Relaxed structures: SrPdP

Films of SrPdP with (11-20) faces were cut to different thicknesses. Each has the bulk's composition, and bare surfaces. The in-plane lattice was held at the bulk's, and all atoms relaxed.

The (11-20) surface of SrPdP (P63/mmc), 4.1 Å film, relaxed in r2SCAN:
12
Lattice="8.9349 0 0 0 7.1596 0 0 0 15.0453" pbc="T T F"
Pd 6.701 0.889 6.453
Sr 0 3.58 6.54
Sr 4.467 3.58 6.54
Pd 2.234 6.27 6.453
P 2.234 1.381 6.775
P 6.701 5.778 6.775
P 6.701 2.199 8.27
P 2.234 4.961 8.27
Sr 0 0 8.505
Sr 4.467 0 8.505
Pd 2.234 2.69 8.592
Pd 6.701 4.469 8.592

The (11-20) surface of SrPdP (P63/mmc), 4.1 Å film, relaxed in PBEsol:
12
Lattice="8.8589 0 0 0 7.0907 0 0 0 15.0453" pbc="T T F"
Pd 6.644 0.911 6.477
Sr 0 3.545 6.543
Sr 4.429 3.545 6.543
Pd 2.215 6.179 6.477
P 2.215 1.344 6.751
P 6.644 5.746 6.751
P 6.644 2.201 8.295
P 2.215 4.89 8.295
Sr 0 0 8.502
Sr 4.429 0 8.502
Pd 2.215 2.634 8.568
Pd 6.644 4.457 8.568

The (11-20) surface of SrPdP (P63/mmc), 6.1 Å film, relaxed in r2SCAN:
18
Lattice="8.9349 0 0 0 7.1596 0 0 0 17.0906" pbc="T T F"
P 2.234 1.276 6.536
Sr 0 3.58 6.501
Sr 4.467 3.58 6.501
P 6.701 5.883 6.536
Pd 6.701 1.058 6.686
Pd 2.234 6.101 6.686
Sr 0 0 8.545
Sr 4.467 0 8.545
Pd 2.234 2.397 8.545
P 6.701 2.422 8.545
P 2.234 4.738 8.545
Pd 6.701 4.763 8.545
Pd 6.701 1.058 10.404
Pd 2.234 6.101 10.404
P 2.234 1.276 10.555
Sr 0 3.58 10.59
Sr 4.467 3.58 10.59
P 6.701 5.883 10.555

The (11-20) surface of SrPdP (P63/mmc), 6.1 Å film, relaxed in PBEsol:
18
Lattice="8.8589 0 0 0 7.0907 0 0 0 17.0906" pbc="T T F"
P 2.215 1.254 6.537
Sr 0 3.545 6.51
Sr 4.429 3.545 6.51
P 6.644 5.837 6.537
Pd 6.644 1.056 6.701
Pd 2.215 6.035 6.701
Sr 0 0 8.545
Sr 4.429 0 8.545
Pd 2.215 2.362 8.545
P 6.644 2.411 8.545
P 2.215 4.679 8.545
Pd 6.644 4.728 8.545
Pd 6.644 1.056 10.389
Pd 2.215 6.035 10.389
P 2.215 1.254 10.554
Sr 0 3.545 10.581
Sr 4.429 3.545 10.581
P 6.644 5.837 10.554

The (11-20) surface of SrPdP (P63/mmc), 8.2 Å film, relaxed in r2SCAN:
24
Lattice="8.9349 0 0 0 7.1596 0 0 0 19.1358" pbc="T T F"
P 2.234 1.226 6.472
Sr 0 3.58 6.504
Sr 4.467 3.58 6.504
P 6.701 5.934 6.472
Pd 6.701 1.104 6.662
Pd 2.234 6.056 6.662
Sr 0 0 8.482
Sr 4.467 0 8.482
Pd 2.234 2.418 8.462
Pd 6.701 4.741 8.462
P 6.701 2.355 8.612
P 2.234 4.804 8.612
P 2.234 1.224 10.523
P 6.701 5.935 10.523
Pd 6.701 1.161 10.674
Sr 0 3.58 10.654
Sr 4.467 3.58 10.654
Pd 2.234 5.998 10.674
Pd 2.234 2.476 12.474
Pd 6.701 4.684 12.474
Sr 0 0 12.632
Sr 4.467 0 12.632
P 6.701 2.354 12.664
P 2.234 4.805 12.664

The (11-20) surface of SrPdP (P63/mmc), 8.2 Å film, relaxed in PBEsol:
24
Lattice="8.8589 0 0 0 7.0907 0 0 0 19.1358" pbc="T T F"
P 2.215 1.198 6.494
Sr 0 3.545 6.527
Sr 4.429 3.545 6.527
P 6.644 5.893 6.494
Pd 6.644 1.104 6.689
Pd 2.215 5.986 6.689
Sr 0 0 8.5
Sr 4.429 0 8.5
Pd 2.215 2.384 8.472
Pd 6.644 4.707 8.472
P 6.644 2.345 8.621
P 2.215 4.746 8.621
P 2.215 1.2 10.515
P 6.644 5.89 10.515
Sr 0 3.545 10.636
Sr 4.429 3.545 10.636
Pd 6.644 1.161 10.663
Pd 2.215 5.929 10.663
Pd 2.215 2.441 12.447
Pd 6.644 4.65 12.447
Sr 0 0 12.609
Sr 4.429 0 12.609
P 6.644 2.347 12.642
P 2.215 4.743 12.642

The (11-20) surface of SrPdP (P63/mmc), 10.2 Å film, relaxed in r2SCAN:
30
Lattice="8.9349 0 0 0 7.1596 0 0 0 21.1811" pbc="T T F"
Sr 0 3.58 6.448
Sr 4.467 3.58 6.448
P 2.234 1.194 6.479
P 6.701 5.965 6.479
Pd 6.701 1.126 6.646
Pd 2.234 6.034 6.646
Pd 2.234 2.435 8.443
Pd 6.701 4.725 8.443
Sr 0 0 8.508
Sr 4.467 0 8.508
P 6.701 2.367 8.576
P 2.234 4.793 8.576
Pd 6.701 1.167 10.591
P 2.234 1.288 10.591
Sr 0 3.58 10.591
Sr 4.467 3.58 10.591
P 6.701 5.872 10.591
Pd 2.234 5.992 10.591
P 6.701 2.367 12.605
P 2.234 4.793 12.605
Sr 0 0 12.673
Sr 4.467 0 12.673
Pd 2.234 2.435 12.738
Pd 6.701 4.725 12.738
Pd 6.701 1.126 14.535
Pd 2.234 6.034 14.535
P 2.234 1.194 14.702
Sr 0 3.58 14.733
Sr 4.467 3.58 14.733
P 6.701 5.965 14.702

The (11-20) surface of SrPdP (P63/mmc), 10.2 Å film, relaxed in PBEsol:
30
Lattice="8.8589 0 0 0 7.0907 0 0 0 21.1811" pbc="T T F"
P 2.215 1.164 6.506
Sr 0 3.545 6.488
Sr 4.429 3.545 6.488
P 6.644 5.926 6.506
Pd 6.644 1.133 6.684
Pd 2.215 5.957 6.684
Sr 0 0 8.53
Sr 4.429 0 8.53
Pd 2.215 2.404 8.456
Pd 6.644 4.687 8.456
P 6.644 2.355 8.609
P 2.215 4.735 8.609
Pd 6.644 1.143 10.591
P 2.215 1.279 10.591
Sr 0 3.545 10.591
Sr 4.429 3.545 10.591
P 6.644 5.811 10.591
Pd 2.215 5.948 10.591
P 6.644 2.355 12.572
P 2.215 4.735 12.572
Sr 0 0 12.651
Sr 4.429 0 12.651
Pd 2.215 2.404 12.725
Pd 6.644 4.687 12.725
Pd 6.644 1.133 14.497
Pd 2.215 5.957 14.497
P 2.215 1.164 14.675
Sr 0 3.545 14.693
Sr 4.429 3.545 14.693
P 6.644 5.926 14.675
